Relaxed crystal structures

MgV2H7 (I4/mmm), relaxed in r2SCAN:
{"group": "I4/mmm", "cell": {"a": 3.181, "c": 12.663}, "sites": [["Mg", "2a", 0, 0, 0], ["V", "4e", 0, 0, 0.3329], ["H", "4d", 0, 0.5, 0.25], ["H", "8g", 0, 0.5, 0.0992], ["H", "2b", 0, 0, 0.5]]}

MgV2H7 (I4/mmm), no spin, relaxed in r2SCAN:
{"group": "I4/mmm", "cell": {"a": 3.131, "c": 12.409}, "sites": [["Mg", "2a", 0, 0, 0], ["V", "4e", 0, 0, 0.3267], ["H", "4d", 0, 0.5, 0.25], ["H", "8g", 0, 0.5, 0.1017], ["H", "2b", 0, 0, 0.5]]}

MgV2H7 (I4mm), relaxed in r2SCAN:
{"group": "I4mm", "cell": {"a": 3.171, "c": 12.913}, "sites": [["Mg", "2a", 0, 0, 0], ["V", "2a", 0, 0, 0.3245], ["V", "2a", 0, 0, 0.6648], ["H", "2a", 0, 0, 0.5314], ["H", "4b", 0, 0.5, 0.1021], ["H", "4b", 0, 0.5, 0.2462], ["H", "4b", 0, 0.5, 0.4019]]}
